Relaxed point defects in YP5 (P21/m)

Each is one defect in a periodic cell, named by the atoms that it adds and removes. Nearby atoms may have rearranged, and its site needn't be the most stable one. Unless it was free, the lattice is the bulk crystal's, which may come from another functional.

One Y vacancy (P40Y7, charge -3), loosely relaxed in r2SCAN:
47
Lattice="-8.7857 0 -5.2683 2.3052 0 -10.4817 1.1526 -9.4188 -5.2409" pbc="T T T"
P -2.481 -9.178 -17.86
P -4.924 -7.064 -16.34
P -3.363 -8.596 -16.024
P 1.751 -8.624 -15.952
P -3.36 -5.533 -16.024
P 0.277 -7.063 -15.715
P -4.679 -3.849 -15.517
P -3.104 -2.351 -15.194
Y -1.974 -7.063 -13.92
Y 2.972 -7.063 -13.932
P -0.54 -4.44 -13.661
P -5.548 -4.45 -13.649
P -5.527 -0.276 -13.616
P -3.666 -9.181 -12.605
P 1.35 -9.247 -12.617
P -3.668 -4.947 -12.606
P 1.35 -4.881 -12.618
Y -2.265 -2.341 -12.339
P -6.04 -7.064 -11.106
P -1.06 -7.063 -11.148
P 0.457 -8.554 -10.787
P 0.458 -5.573 -10.787
P -4.478 -8.56 -10.702
P -4.478 -5.567 -10.702
P -5.817 -3.877 -10.276
P -5.832 -0.861 -10.276
P -0.769 -0.869 -10.271
P -0.827 -3.849 -10.245
P -4.257 -2.357 -9.953
P 0.788 -2.377 -9.936
Y 1.875 -7.063 -8.697
P -6.679 -4.433 -8.375
P -1.75 -4.449 -8.427
P -6.7 -0.258 -8.407
P -1.692 -0.27 -8.421
P 0.132 -9.142 -7.434
P -4.786 -4.952 -7.38
P 0.131 -4.987 -7.434
Y -3.417 -2.371 -7.098
Y 1.54 -2.401 -7.079
P -0.553 -5.502 -5.469
P -1.923 -3.838 -5.029
P -1.98 -0.859 -5.005
P -6.969 -0.832 -5.035
P -0.366 -2.329 -4.693
P -2.904 -0.257 -3.188
Y 0.389 -2.31 -1.837

One Y vacancy (P40Y7, charge -2, atomic moments summing to 0.5 μB), loosely relaxed in r2SCAN:
47
Lattice="-8.7857 0 -5.2683 2.3052 0 -10.4817 1.1526 -9.4188 -5.2409" pbc="T T T"
P -2.489 -9.199 -17.86
P -4.924 -7.064 -16.348
P -3.364 -8.58 -16.014
P -3.363 -5.547 -16.013
P 1.738 -8.623 -15.945
P 0.264 -7.063 -15.716
P -4.669 -3.843 -15.525
P -3.096 -2.349 -15.19
Y -1.963 -7.063 -13.906
Y 2.944 -7.062 -13.933
P -5.529 -4.44 -13.651
P -0.542 -4.444 -13.663
P -5.517 -0.244 -13.625
P -3.66 -9.166 -12.599
P 1.346 -9.247 -12.62
P -3.661 -4.962 -12.599
P 1.346 -4.879 -12.621
Y -2.244 -2.367 -12.337
P -6.083 -7.064 -11.118
P -1.058 -7.064 -11.138
P 0.464 -8.55 -10.785
P 0.465 -5.578 -10.786
P -4.511 -8.541 -10.711
P -4.512 -5.586 -10.71
P -5.815 -3.865 -10.277
P -5.821 -0.866 -10.283
P -0.782 -0.87 -10.275
P -0.813 -3.854 -10.246
P 0.784 -2.37 -9.953
P -4.249 -2.358 -9.947
Y 1.888 -7.062 -8.695
P -6.668 -4.464 -8.381
P -1.726 -4.424 -8.404
P -6.682 -0.268 -8.41
P -1.695 -0.266 -8.422
P 0.139 -9.125 -7.424
P 0.137 -5 -7.425
P -4.791 -4.935 -7.379
Y 1.52 -2.402 -7.088
Y -3.398 -2.346 -7.096
P -0.566 -5.503 -5.464
P -1.936 -3.839 -5.034
P -1.966 -0.854 -5.006
P -6.967 -0.842 -5.038
P -0.37 -2.337 -4.712
P -2.878 -0.286 -3.161
Y 0.368 -2.308 -1.848

One P vacancy (P39Y8, charge +1), relaxed in r2SCAN:
47
Lattice="-8.7857 0 -5.2683 2.3052 0 -10.4817 1.1526 -9.4188 -5.2409" pbc="T T T"
P -2.471 -9.174 -17.857
P -4.993 -7.137 -16.38
P -3.508 -5.531 -16.282
P -3.378 -8.598 -15.994
P 1.522 -8.549 -15.96
P -4.682 -3.81 -15.606
Y -1.967 -7.019 -13.965
Y 2.991 -7.174 -13.916
Y -6.853 -7.07 -13.922
P -5.577 -4.434 -13.729
P -0.475 -4.442 -13.615
P -5.507 -0.294 -13.633
P 1.33 -9.194 -12.641
P -3.647 -9.139 -12.607
P 1.438 -4.956 -12.617
P -3.728 -4.92 -12.632
Y -2.277 -2.389 -12.331
P -1.056 -7.044 -11.125
P -6.104 -7.064 -11.03
P 0.495 -8.549 -10.756
P -4.532 -8.564 -10.732
P -4.503 -5.595 -10.727
P 0.528 -5.563 -10.748
P -0.781 -3.855 -10.267
P -0.895 -0.852 -10.25
P -5.784 -0.938 -10.245
P -4.168 -2.378 -9.868
P 0.722 -2.295 -9.896
P -5.584 -4.058 -9.528
Y -2.982 -7.094 -8.718
P -1.664 -4.434 -8.397
P -6.67 -0.328 -8.379
P -1.741 -0.222 -8.374
P -4.691 -4.936 -7.585
P 0.213 -4.983 -7.356
P 0.156 -9.078 -7.331
Y -3.396 -2.314 -7.071
Y 1.544 -2.34 -7.076
P -2.305 -7.019 -5.816
P -0.681 -5.57 -5.491
P -1.932 -3.84 -5.014
P -6.939 -0.879 -5.028
P -1.918 -0.851 -5.012
P -5.37 -2.38 -4.725
P -0.349 -2.356 -4.684
P -2.832 -0.288 -3.149
Y 0.225 -2.227 -1.788

One P vacancy (P39Y8, charge +3), relaxed in r2SCAN:
47
Lattice="-8.7857 0 -5.2683 2.3052 0 -10.4817 1.1526 -9.4188 -5.2409" pbc="T T T"
P -2.477 -9.239 -17.804
P -4.999 -7.21 -16.312
P 0.009 -7.056 -16.278
P -3.509 -5.628 -16.082
P -3.364 -8.671 -15.93
P 1.561 -8.561 -15.95
P -4.655 -3.829 -15.567
P -3.057 -2.369 -15.182
Y 2.994 -7.174 -13.874
Y -1.904 -7.097 -13.929
P -5.578 -4.458 -13.705
P -0.475 -4.477 -13.599
P -5.503 -0.301 -13.603
P 1.287 -9.202 -12.672
P -3.665 -9.113 -12.591
P 1.433 -4.984 -12.599
P -3.765 -4.73 -12.584
Y -2.097 -2.345 -12.401
P -1.055 -7.069 -11.093
P -6.082 -6.979 -11.11
P -4.29 -5.793 -10.883
P 0.503 -8.572 -10.768
P -4.554 -8.508 -10.72
P 0.502 -5.558 -10.74
P -0.82 -3.859 -10.266
P -0.864 -0.86 -10.272
P -5.924 -0.921 -10.183
P 0.721 -2.334 -9.933
P -4.618 -2.639 -9.707
Y -2.906 -7.112 -8.692
Y 1.852 -7.066 -8.679
P -1.718 -4.408 -8.387
P -1.774 -0.271 -8.419
P -6.735 -0.197 -8.339
P -5.898 -3.492 -8.239
P -4.931 -5.241 -7.566
P 0.157 -4.994 -7.369
P 0.189 -9.112 -7.319
Y 1.448 -2.32 -7.101
Y -3.339 -2.309 -7.014
P -0.691 -5.584 -5.483
P -1.95 -3.868 -4.998
P -6.949 -0.869 -4.996
P -1.901 -0.859 -5.004
P -0.352 -2.389 -4.695
P -2.796 -0.274 -3.151
Y 0.332 -2.27 -1.798

One P vacancy (P39Y8, charge -1), loosely relaxed in r2SCAN:
47
Lattice="-8.7857 0 -5.2683 2.3052 0 -10.4817 1.1526 -9.4188 -5.2409" pbc="T T T"
P -2.465 -9.166 -17.832
P -4.962 -7.08 -16.356
P -3.378 -8.56 -15.978
P -3.367 -5.579 -16.02
P 1.612 -8.572 -15.943
P -4.629 -3.854 -15.572
Y -6.855 -7.058 -13.939
Y 3.042 -7.127 -13.923
Y -1.939 -7.034 -13.913
P -5.503 -4.441 -13.671
P -0.484 -4.433 -13.637
P -5.506 -0.273 -13.619
P -3.625 -9.156 -12.581
P 1.345 -9.181 -12.621
P -3.665 -5.004 -12.601
P 1.432 -4.95 -12.637
Y -7.173 -2.397 -12.312
Y -2.309 -2.389 -12.322
P -6.135 -7.064 -11.074
P -1.071 -7.039 -11.083
P 0.522 -5.558 -10.765
P 0.481 -8.554 -10.748
P -4.54 -8.54 -10.731
P -4.631 -5.492 -10.702
P -0.783 -3.85 -10.294
P -5.794 -0.869 -10.263
P -5.943 -3.86 -10.158
P -0.825 -0.869 -10.246
P -4.282 -2.415 -9.975
P 0.766 -2.346 -9.909
Y -3.082 -7.038 -8.641
P -1.722 -4.441 -8.448
P -6.656 -0.289 -8.37
P -1.713 -0.273 -8.381
P 0.161 -4.977 -7.409
P 0.175 -9.125 -7.345
P -4.511 -5.066 -7.229
Y -3.459 -2.408 -7.103
P -2.28 -7.076 -5.833
P -0.702 -5.569 -5.529
P -1.939 -3.817 -5.04
P -6.936 -0.865 -5.017
P -1.956 -0.857 -5.018
P -5.363 -2.365 -4.713
P -0.361 -2.332 -4.667
P -2.859 -0.254 -3.156
Y 0.304 -2.264 -1.802

One P vacancy (P39Y8, charge -3), loosely relaxed in r2SCAN:
47
Lattice="-8.7857 0 -5.2683 2.3052 0 -10.4817 1.1526 -9.4188 -5.2409" pbc="T T T"
Y -5.664 -7.004 -19.157
P -2.507 -9.144 -17.875
P -4.939 -7.073 -16.281
P -3.393 -8.611 -15.977
P 1.629 -8.546 -15.985
P -3.347 -5.591 -15.991
P -4.643 -3.877 -15.481
P -3.072 -2.36 -15.186
Y -6.836 -7.066 -13.904
Y -1.945 -7.078 -13.933
P -0.61 -4.451 -13.652
P -5.54 -0.273 -13.659
P -5.45 -4.443 -13.574
P -3.631 -9.181 -12.62
P 1.4 -9.151 -12.602
P 1.31 -4.95 -12.645
P -3.612 -5.027 -12.54
Y -7.194 -2.371 -12.287
Y -2.293 -2.354 -12.301
P -1.093 -7.066 -11.078
P -6.072 -6.998 -11.036
P -4.553 -8.539 -10.783
P 0.478 -8.569 -10.734
P 0.475 -5.568 -10.747
P -4.692 -5.301 -10.652
P -0.786 -0.871 -10.25
P -0.794 -3.842 -10.235
P -5.615 -1.053 -10.236
P 0.8 -2.357 -9.872
P -3.85 -2.241 -9.885
Y -3.222 -6.975 -8.748
P -1.698 -4.451 -8.379
P -6.63 -0.358 -8.449
P -1.672 -0.291 -8.374
P -6.859 -4.468 -8.349
P -4.937 -4.93 -7.462
P 0.188 -9.164 -7.378
P 0.199 -4.964 -7.347
Y -8.321 -2.436 -7.102
Y -3.472 -2.365 -7.14
P -2.276 -7.072 -5.869
P -0.699 -5.585 -5.485
P -1.987 -3.859 -5.032
P -6.945 -0.872 -5.042
P -1.997 -0.852 -5.03
P -0.422 -2.356 -4.67
P -2.868 -0.216 -3.166

One P vacancy (P39Y8, charge +2, atomic moments summing to 0.5 μB), relaxed in r2SCAN:
47
Lattice="-8.7857 0 -5.2683 2.3052 0 -10.4817 1.1526 -9.4188 -5.2409" pbc="T T T"
P -2.471 -9.268 -17.808
P -4.975 -7.21 -16.319
P 1.561 -8.569 -15.971
P -3.484 -5.632 -16.039
P -3.355 -8.702 -15.935
P -4.644 -3.827 -15.518
Y 2.997 -7.174 -13.897
Y -1.908 -7.086 -13.933
P -0.459 -4.484 -13.63
P -5.51 -4.437 -13.633
P -5.51 -0.295 -13.606
P 1.274 -9.198 -12.677
P -3.689 -9.089 -12.595
P 1.446 -4.98 -12.613
P -3.641 -4.932 -12.633
Y -2.118 -2.396 -12.414
P -1.062 -7.059 -11.1
P -6.118 -6.908 -11.058
P 0.49 -8.568 -10.769
P -4.389 -5.561 -10.76
P 0.515 -5.567 -10.752
P -4.577 -8.445 -10.734
P -0.803 -3.867 -10.273
P -0.866 -0.872 -10.284
P -5.935 -0.957 -10.21
P 0.73 -2.333 -9.938
P -4.729 -2.815 -9.771
Y -2.942 -7.085 -8.707
Y 1.907 -7.046 -8.67
P -1.702 -4.415 -8.397
P -1.782 -0.288 -8.43
P -6.735 -0.234 -8.36
P -5.941 -3.457 -8.131
P -4.869 -5.181 -7.479
P 0.178 -4.987 -7.384
P 0.184 -9.116 -7.345
Y 1.451 -2.323 -7.104
Y -3.398 -2.343 -7.049
P -2.286 -7.053 -5.814
P -0.678 -5.581 -5.504
P -1.936 -3.859 -5.021
P -1.917 -0.866 -5.024
P -6.938 -0.839 -5.001
P -0.352 -2.375 -4.684
P -5.35 -2.347 -4.69
P -2.815 -0.274 -3.167
Y 0.334 -2.274 -1.79

One P vacancy (P39Y8, charge -2, atomic moments summing to 0.5 μB), loosely relaxed in r2SCAN:
47
Lattice="-8.7857 0 -5.2683 2.3052 0 -10.4817 1.1526 -9.4188 -5.2409" pbc="T T T"
Y -5.691 -7.05 -19.172
P -2.503 -9.137 -17.881
P -4.951 -7.074 -16.299
P -3.398 -8.607 -15.989
P 1.633 -8.552 -15.978
P -3.366 -5.585 -15.998
P -4.636 -3.861 -15.491
P -3.069 -2.351 -15.182
Y -6.839 -7.074 -13.912
Y -1.949 -7.079 -13.922
P -5.538 -0.274 -13.656
P -0.569 -4.453 -13.622
P -5.528 -4.423 -13.62
P -3.634 -9.166 -12.619
P 1.382 -9.139 -12.604
P 1.332 -4.968 -12.609
P -3.718 -4.978 -12.509
Y -7.231 -2.337 -12.319
Y -2.301 -2.344 -12.29
P -1.101 -7.065 -11.076
P -6.122 -7.024 -11.047
P -4.561 -8.526 -10.783
P 0.473 -8.565 -10.731
P 0.472 -5.574 -10.725
P -4.746 -5.351 -10.601
P -0.794 -0.86 -10.252
P -0.802 -3.849 -10.23
P -5.616 -1.05 -10.246
P 0.786 -2.355 -9.895
P -3.846 -2.227 -9.871
Y -3.156 -7.007 -8.729
P -6.686 -4.495 -8.505
P -6.626 -0.353 -8.458
P -1.681 -4.445 -8.362
P -1.683 -0.283 -8.376
P 0.197 -9.171 -7.37
P -4.848 -4.951 -7.421
P 0.21 -4.97 -7.332
Y -8.317 -2.405 -7.129
Y -3.46 -2.348 -7.126
P -2.271 -7.078 -5.852
P -0.703 -5.584 -5.479
P -1.991 -3.863 -5.019
P -6.95 -0.864 -5.042
P -1.986 -0.857 -5.018
P -0.417 -2.364 -4.68
P -2.857 -0.237 -3.151

One interstitial Y atom (P40Y9, charge +3), loosely relaxed in r2SCAN:
49
Lattice="-8.7857 0 -5.2683 2.3052 0 -10.4817 1.1526 -9.4188 -5.2409" pbc="T T T"
Y -5.7 -7.078 -19.198
P -2.51 -8.999 -17.91
P -4.961 -7.021 -16.33
P -3.43 -8.557 -16.016
P 1.659 -8.566 -15.999
P -3.301 -5.608 -16.009
P -4.486 -3.838 -15.501
Y -1.914 -7.221 -13.975
Y -6.854 -7.05 -13.956
P -0.529 -4.777 -13.745
P -5.504 -4.402 -13.675
P -5.503 -0.31 -13.673
P 1.363 -9.132 -12.652
P -3.664 -5.133 -12.669
P -3.606 -9.198 -12.628
P 1.375 -4.927 -12.649
Y -0.288 -2.355 -12.639
Y -3.871 -2.357 -12.518
P -6.114 -7.109 -11.09
P -1.073 -7.023 -11.134
P -4.455 -8.52 -10.767
P 0.497 -8.524 -10.795
P -4.583 -5.573 -10.775
P 0.507 -5.564 -10.759
P -5.854 -3.845 -10.283
P -0.755 -3.845 -10.287
P -5.855 -0.865 -10.283
P -0.755 -0.866 -10.287
P 0.843 -2.355 -9.981
P -4.323 -2.354 -9.778
Y -3.064 -6.905 -8.734
P -1.68 -9.352 -8.505
P -6.669 -4.528 -8.417
P -1.658 -4.371 -8.416
P -1.659 -0.338 -8.417
P -6.668 -0.181 -8.418
P 0.223 -9.201 -7.408
P 0.209 -5.002 -7.41
P -4.758 -4.93 -7.388
Y -8.019 -2.356 -7.134
Y -3.356 -2.355 -7.076
Y 1.276 -2.358 -7.047
P -2.228 -7.109 -5.891
P -0.658 -5.608 -5.553
P -2.001 -3.954 -5.061
P -1.999 -0.756 -5.062
P -6.792 -0.871 -5.019
P -5.182 -2.354 -4.653
P -0.582 -2.355 -4.523

One interstitial Y atom (P40Y9, charge +2, atomic moments summing to 0.6 μB), loosely relaxed in r2SCAN:
49
Lattice="-8.7857 0 -5.2683 2.3052 0 -10.4817 1.1526 -9.4188 -5.2409" pbc="T T T"
Y -5.705 -7.085 -19.198
P -2.497 -8.971 -17.898
P -4.979 -7.029 -16.335
P -3.438 -8.551 -16.016
P 1.662 -8.559 -15.997
P -3.321 -5.612 -16.017
P -4.526 -3.846 -15.518
Y -1.917 -7.216 -13.982
Y -6.857 -7.043 -13.956
P -0.53 -4.787 -13.739
P -5.476 -4.412 -13.663
P -5.476 -0.298 -13.663
P 1.364 -9.158 -12.651
P -3.65 -5.157 -12.656
P -3.612 -9.182 -12.633
P 1.379 -4.961 -12.647
Y -0.29 -2.356 -12.625
Y -3.744 -2.355 -12.52
P -6.131 -7.101 -11.093
P -1.065 -7.035 -11.135
P -4.474 -8.517 -10.776
P 0.504 -8.536 -10.792
P -4.59 -5.578 -10.774
P 0.511 -5.571 -10.756
P -5.863 -3.85 -10.274
P -0.748 -3.848 -10.275
P -5.863 -0.86 -10.274
P -0.749 -0.864 -10.275
P 0.847 -2.355 -9.954
P -4.341 -2.355 -9.773
Y -3.066 -6.912 -8.741
P -1.682 -9.343 -8.5
P -6.677 -4.526 -8.407
P -1.667 -4.381 -8.417
P -1.668 -0.329 -8.419
P -6.676 -0.184 -8.407
P 0.226 -9.167 -7.407
P 0.211 -4.974 -7.407
P -4.765 -4.947 -7.393
Y -8.113 -2.355 -7.118
Y -3.368 -2.356 -7.078
Y 1.408 -2.357 -7.063
P -2.22 -7.096 -5.892
P -0.65 -5.595 -5.549
P -2.001 -3.949 -5.051
P -1.999 -0.762 -5.053
P -6.831 -0.863 -5.037
P -5.23 -2.354 -4.759
P -0.572 -2.355 -4.532

One interstitial P atom (P41Y8, charge +1), loosely relaxed in r2SCAN:
49
Lattice="-8.7857 0 -5.2683 2.3052 0 -10.4817 1.1526 -9.4188 -5.2409" pbc="T T T"
Y -5.37 -7.066 -19.348
P -2.519 -9.158 -17.894
P -4.952 -7.069 -16.35
P -3.384 -8.567 -16.017
P 1.654 -8.527 -15.99
P -3.384 -5.57 -16.018
P -4.635 -3.843 -15.53
P -3.042 -2.378 -15.175
Y -1.917 -7.067 -13.935
P -5.524 -4.445 -13.667
P -5.53 -0.318 -13.703
P -0.512 -4.385 -13.597
P 0.831 -7.066 -13.4
P -3.619 -9.203 -12.668
P -3.62 -4.933 -12.669
P 1.242 -9.066 -12.434
P 1.245 -5.072 -12.43
Y -7.201 -2.372 -12.374
Y -2.29 -2.319 -12.303
P -5.987 -7.069 -11.183
P -1.302 -7.068 -11.017
P -4.465 -8.592 -10.794
P -4.464 -5.544 -10.794
P 0.258 -8.537 -10.587
P 0.257 -5.598 -10.584
P -5.756 -3.837 -10.314
P -5.787 -0.874 -10.288
P -0.899 -3.808 -10.2
P -0.742 -0.84 -10.236
P 0.775 -2.397 -9.954
P -4.194 -2.339 -9.935
Y -3.096 -7.067 -8.685
Y 1.897 -7.066 -8.664
P -6.683 -4.398 -8.462
P -6.676 -0.271 -8.426
P -1.67 -0.332 -8.358
P -1.725 -4.427 -8.313
P 0.192 -9.188 -7.368
P -4.825 -4.979 -7.414
P 0.192 -4.948 -7.368
Y -3.444 -2.4 -7.061
Y -8.354 -2.346 -7.134
P -2.252 -7.068 -5.943
P -0.648 -5.61 -5.509
P -6.909 -0.88 -5.073
P -1.891 -3.877 -4.993
P -2.05 -0.909 -4.961
P -0.375 -2.317 -4.714
P -2.877 -0.29 -3.074

One interstitial P atom (P41Y8, charge +3), loosely relaxed in r2SCAN:
49
Lattice="-8.7857 0 -5.2683 2.3052 0 -10.4817 1.1526 -9.4188 -5.2409" pbc="T T T"
Y -5.437 -7.065 -19.254
P -2.459 -9.138 -17.816
P -4.981 -7.069 -16.34
P -3.416 -8.568 -15.989
P -3.416 -5.569 -15.988
P 1.953 -8.747 -15.942
P 0.514 -7.068 -15.761
P -4.664 -3.845 -15.511
Y -2.282 -7.068 -13.818
P -0.561 -4.418 -13.747
P -5.539 -4.454 -13.641
P -5.476 -0.278 -13.61
P 0.419 -7.066 -13.497
P -3.663 -9.224 -12.597
P 1.215 -9.1 -12.627
P 1.218 -5.038 -12.627
P -3.661 -4.913 -12.598
Y -7.161 -2.39 -12.368
Y -2.318 -2.315 -12.345
P -6.061 -7.068 -11.153
P -1.26 -7.068 -11.003
P -4.519 -8.572 -10.749
P 0.324 -8.533 -10.7
P -4.517 -5.563 -10.75
P 0.325 -5.604 -10.699
P -5.782 -3.853 -10.256
P -0.874 -3.844 -10.27
P -5.817 -0.872 -10.271
P -0.701 -0.883 -10.326
P -4.221 -2.339 -9.962
P 0.779 -2.446 -9.945
Y -3.123 -7.067 -8.678
Y 1.911 -7.068 -8.708
P -1.718 -0.3 -8.504
P -1.747 -4.462 -8.394
P -6.627 -4.435 -8.369
P -6.692 -0.264 -8.401
P 0.189 -9.148 -7.475
P 0.189 -4.988 -7.477
P -4.765 -4.999 -7.334
Y -3.473 -2.404 -7.104
Y -8.315 -2.327 -7.127
P -0.35 -5.388 -5.463
P -1.852 -3.834 -5.087
P -6.936 -0.863 -5.015
P -2.029 -0.872 -5.031
P -5.375 -2.376 -4.721
P -0.375 -2.269 -4.706
P -2.9 -0.253 -3.154

One interstitial P atom (P41Y8, charge -1), relaxed in r2SCAN:
49
Lattice="-8.7857 0 -5.2683 2.3052 0 -10.4817 1.1526 -9.4188 -5.2409" pbc="T T T"
Y -5.65 -7.107 -19.135
P -2.38 -9.206 -17.827
P -4.863 -7.119 -16.289
P -3.279 -8.588 -15.958
P -3.369 -5.55 -15.969
P 1.687 -8.551 -15.948
P -4.965 -4.055 -15.58
Y -1.871 -7.05 -13.879
Y -6.803 -7.02 -13.895
P -0.478 -4.475 -13.573
P -5.463 -4.407 -13.536
P -5.465 -0.3 -13.537
P -3.648 -9.166 -12.611
P 1.405 -9.143 -12.552
P 1.423 -5.03 -12.594
P -3.532 -4.923 -12.585
Y -7.227 -2.356 -12.286
Y -2.174 -2.355 -12.191
P -1.056 -7.069 -11.014
P -6.017 -7.01 -11.047
P -4.522 -8.577 -10.729
P 0.552 -8.528 -10.667
P 0.534 -5.579 -10.708
P -4.432 -5.541 -10.717
P -0.746 -3.869 -10.196
P -5.742 -3.846 -10.245
P -5.741 -0.865 -10.246
P -0.746 -0.842 -10.196
P -4.185 -2.355 -9.858
P 0.818 -2.355 -9.884
Y -3.023 -7.077 -8.639
P -6.682 -4.485 -8.422
P -6.681 -0.225 -8.423
P -1.634 -4.457 -8.329
P -1.634 -0.254 -8.328
P 0.271 -9.099 -7.353
P -4.801 -4.963 -7.371
P 0.253 -4.986 -7.311
Y -3.293 -2.357 -7.028
P -2.208 -7.062 -5.773
P -5.983 -2.352 -5.552
P -0.6 -5.602 -5.427
P -7.272 -0.653 -5.1
P -1.922 -3.911 -4.991
P -1.924 -0.8 -4.991
P -0.381 -2.354 -4.694
P -4.273 -2.374 -4.415
P -2.783 -0.235 -3.09
Y 0.357 -2.356 -1.901

One interstitial P atom (P41Y8, charge -3), loosely relaxed in r2SCAN:
49
Lattice="-8.7857 0 -5.2683 2.3052 0 -10.4817 1.1526 -9.4188 -5.2409" pbc="T T T"
Y -5.715 -7.018 -19.187
P -2.53 -9.148 -17.901
P -4.945 -7.026 -16.352
P -0.127 -7.204 -16.337
P -3.386 -8.545 -16.012
P 1.591 -8.565 -15.943
P -3.322 -5.594 -15.891
P -4.632 -3.846 -15.489
P -3.06 -2.339 -15.146
Y -1.898 -7.082 -13.9
P -5.592 -0.294 -13.659
P -5.516 -4.464 -13.596
P -0.463 -4.453 -13.595
P 1.541 -4.928 -12.677
P -3.678 -9.138 -12.647
P 1.311 -9.137 -12.594
P -3.591 -4.977 -12.602
Y -2.23 -2.342 -12.321
P -6.087 -6.999 -11.071
P -1.203 -7.055 -11.039
P -4.54 -8.55 -10.757
P 0.372 -8.569 -10.736
P -4.442 -5.578 -10.709
P 0.399 -5.616 -10.7
P -0.82 -3.873 -10.291
P -5.796 -0.862 -10.304
P -5.607 -3.807 -10.196
P -0.799 -0.905 -10.231
P -4.09 -2.247 -9.973
P 0.786 -2.409 -9.913
Y 1.834 -7.05 -8.688
Y -3.041 -7.097 -8.643
P -6.727 -0.248 -8.461
P -1.806 -4.399 -8.43
P -1.715 -0.315 -8.366
P -6.291 -4.346 -8.199
P 0.053 -5.04 -7.415
P 0.19 -9.183 -7.342
Y -8.361 -2.356 -7.157
P -4.358 -5.079 -7.076
Y -3.571 -2.338 -7.089
Y 1.458 -2.441 -6.994
P -0.864 -5.645 -5.542
P -2.131 -3.832 -5.086
P -2.207 -0.787 -5.086
P -6.969 -0.869 -5.043
P -0.539 -2.313 -4.784
P 0.58 -4.235 -4.055
P -2.89 -0.228 -3.127

Y in place of one P atom (P39Y9, charge +2), loosely relaxed in r2SCAN:
48
Lattice="-8.7857 0 -5.2683 2.3052 0 -10.4817 1.1526 -9.4188 -5.2409" pbc="T T T"
Y -5.66 -7.23 -19.195
P -2.433 -9.209 -17.881
P -4.875 -7.121 -16.337
P 0.004 -7.028 -16.255
P -3.291 -8.61 -16.005
P -3.284 -5.634 -16.014
P 1.534 -8.555 -15.942
P -4.575 -3.943 -15.55
Y -1.912 -7.08 -13.892
Y -6.788 -7.031 -13.946
P -5.478 -4.446 -13.67
P -5.453 -0.374 -13.686
P -0.371 -4.395 -13.588
P -3.576 -9.232 -12.616
P 1.382 -9.218 -12.637
P -3.649 -5.061 -12.604
P 1.52 -5.058 -12.622
Y 1.209 -2.198 -12.485
Y -7.128 -2.385 -12.353
Y -2.498 -2.443 -12.307
P -6.091 -7.161 -11.09
P -1.029 -7.07 -11.086
P -4.492 -8.629 -10.754
P 0.564 -8.545 -10.756
P -4.601 -5.59 -10.725
P 0.542 -5.573 -10.73
P -5.948 -3.942 -10.327
P -0.811 -3.886 -10.272
P -5.782 -0.849 -10.284
P -0.886 -0.892 -10.247
P -4.38 -2.473 -9.83
P 0.673 -2.361 -9.766
Y -3.073 -7.069 -8.662
P -1.683 -4.539 -8.421
P -6.633 -0.251 -8.408
P -1.707 -0.238 -8.371
Y -6.599 -3.093 -7.754
P 0.113 -8.894 -7.402
P -4.68 -5.036 -7.377
P 0.225 -4.981 -7.39
Y -3.179 -2.434 -7.071
P -0.611 -5.626 -5.508
P -6.945 -0.937 -5.134
P -1.796 -3.855 -5
P -1.81 -0.879 -5
P -5.34 -2.408 -4.857
P -0.195 -2.377 -4.675
P -2.836 -0.292 -3.181

Y in place of one P atom (P39Y9, charge +4), relaxed in r2SCAN:
48
Lattice="-8.7857 0 -5.2683 2.3052 0 -10.4817 1.1526 -9.4188 -5.2409" pbc="T T T"
Y -5.665 -7.173 -19.117
P -2.547 -9.32 -17.805
P -4.947 -7.208 -16.29
P 1.619 -8.552 -15.954
P -3.412 -5.669 -16.03
P -3.319 -8.643 -15.912
P -4.573 -3.884 -15.544
P -3.048 -2.418 -15.052
Y -6.875 -7.16 -13.905
Y -1.75 -7.117 -13.9
P -5.51 -4.624 -13.741
P -0.408 -4.495 -13.564
P -5.596 -0.492 -13.516
P 1.12 -8.819 -12.716
P 1.48 -5.017 -12.545
P -3.796 -4.86 -12.456
P -3.591 -9.088 -12.437
Y -2.091 -2.418 -12.333
Y -6.163 -3.434 -11.282
P -6.137 -7.144 -11.035
P -1.148 -6.987 -11.007
P 0.385 -8.508 -10.722
P 0.531 -5.586 -10.681
P -4.549 -8.584 -10.58
P -4.581 -5.667 -10.64
P 0.653 -2.332 -10.469
P -0.913 -0.788 -10.367
P -0.835 -3.921 -10.27
P -5.732 -0.923 -10.028
P -4.218 -2.434 -9.538
Y -2.953 -7.106 -8.63
P -5.786 -3.683 -8.495
P -1.799 -0.348 -8.425
P -1.532 -4.33 -8.259
P -6.602 -0.219 -8.229
Y 0.22 -2.099 -7.797
P 0.221 -9.181 -7.322
P -4.629 -5.121 -7.345
P 0.325 -5.032 -7.256
Y -8.25 -2.338 -7.164
Y -3.523 -2.384 -6.863
P -2.218 -7.033 -5.804
P -0.634 -5.572 -5.394
P -1.897 -3.847 -4.963
P -1.939 -0.863 -5.001
P -6.952 -0.961 -4.92
P -0.305 -2.34 -4.741
P -2.795 -0.296 -3.116
